Relaxed surfaces of MnZn5Zr6 (P4/mmm)

Miller indices refer to the conventional cell with roughly a = 3.3 Å, c = 19.8 Å. A slab's termination, or an adsorbate's site, needn't be the most stable one. Unless it was free, the lattice is the bulk crystal's, which may come from another functional.

A (001) slab (2 Mn, 10 Zn and 12 Zr atoms, net moment 0.7 μB), relaxed in r2SCAN with the first 18 atoms held:
24
Lattice="3.3205 0 0 0 3.3205 0 0 0 53.4212" pbc="T T F"
Zn 0 0 12.572
Zr 1.66 1.66 14.228
Zn 0 0 15.897
Zr 1.66 1.66 17.555
Zn 0 0 19.217
Zr 1.66 1.66 20.879
Zn 0 0 22.537
Zr 1.66 1.66 24.207
Zn 0 0 25.862
Zr 1.66 1.66 27.559
Mn 0 0 29.247
Zr 1.66 1.66 30.934
Zn 0 0 32.631
Zr 1.66 1.66 34.287
Zn 0 0 35.957
Zr 1.66 1.66 37.614
Zn 0 0 39.276
Zr 1.66 1.66 40.938
Zr 1.66 1.66 7.756
Mn 0 0 9.224
Zr 1.66 1.66 10.869
Zn 0 0 42.628
Zr 1.66 1.66 44.351
Zn 0 0 45.959

A (100) slab (8 Mn, 40 Zn and 48 Zr atoms), relaxed in r2SCAN with the first 48 atoms held:
96
Lattice="3.3205 0 0 0 40.1186 0 0 0 26.6217" pbc="T T F"
Mn 0 0 10.82
Zn 0 3.385 10.82
Zn 0 6.71 10.82
Zn 0 10.03 10.82
Zn 0 13.349 10.82
Zn 0 16.674 10.82
Mn 0 20.059 10.82
Zn 0 23.444 10.82
Zn 0 26.769 10.82
Zn 0 30.089 10.82
Zn 0 33.409 10.82
Zn 0 36.734 10.82
Zr 1.66 1.687 12.481
Zr 1.66 5.04 12.481
Zr 1.66 8.368 12.481
Zr 1.66 11.692 12.481
Zr 1.66 15.019 12.481
Zr 1.66 18.372 12.481
Zr 1.66 21.747 12.481
Zr 1.66 25.099 12.481
Zr 1.66 28.427 12.481
Zr 1.66 31.751 12.481
Zr 1.66 35.078 12.481
Zr 1.66 38.431 12.481
Mn 0 0 14.141
Zn 0 3.385 14.141
Zn 0 6.71 14.141
Zn 0 10.03 14.141
Zn 0 13.349 14.141
Zn 0 16.674 14.141
Mn 0 20.059 14.141
Zn 0 23.444 14.141
Zn 0 26.769 14.141
Zn 0 30.089 14.141
Zn 0 33.409 14.141
Zn 0 36.734 14.141
Zr 1.66 1.687 15.801
Zr 1.66 5.04 15.801
Zr 1.66 8.368 15.801
Zr 1.66 11.692 15.801
Zr 1.66 15.019 15.801
Zr 1.66 18.372 15.801
Zr 1.66 21.747 15.801
Zr 1.66 25.099 15.801
Zr 1.66 28.427 15.801
Zr 1.66 31.751 15.801
Zr 1.66 35.078 15.801
Zr 1.66 38.431 15.801
Mn 0 0 7.411
Mn 0 20.059 7.411
Zn 0 3.401 7.523
Zn 0 6.703 7.469
Zn 0 10.03 7.467
Zn 0 13.356 7.469
Zn 0 16.659 7.523
Zn 0 23.46 7.523
Zn 0 26.762 7.469
Zn 0 30.089 7.467
Zn 0 33.416 7.469
Zn 0 36.718 7.523
Zr 1.66 1.664 9.126
Zr 1.66 5.071 9.089
Zr 1.66 8.373 9.075
Zr 1.66 11.687 9.075
Zr 1.66 14.988 9.089
Zr 1.66 18.396 9.126
Zr 1.66 21.723 9.126
Zr 1.66 25.13 9.089
Zr 1.66 28.432 9.075
Zr 1.66 31.746 9.075
Zr 1.66 35.048 9.089
Zr 1.66 38.455 9.126
Mn 0 0 17.484
Zn 0 3.382 17.501
Zn 0 6.705 17.456
Zn 0 10.03 17.507
Zn 0 13.354 17.456
Zn 0 16.678 17.501
Mn 0 20.059 17.484
Zn 0 23.441 17.501
Zn 0 26.764 17.456
Zn 0 30.089 17.507
Zn 0 33.414 17.456
Zn 0 36.737 17.501
Zr 1.66 1.632 19.023
Zr 1.66 18.427 19.023
Zr 1.66 21.692 19.023
Zr 1.66 38.486 19.023
Zr 1.66 5.072 19.061
Zr 1.66 8.305 19.068
Zr 1.66 11.754 19.068
Zr 1.66 14.987 19.061
Zr 1.66 25.131 19.061
Zr 1.66 28.364 19.068
Zr 1.66 31.814 19.068
Zr 1.66 35.047 19.061
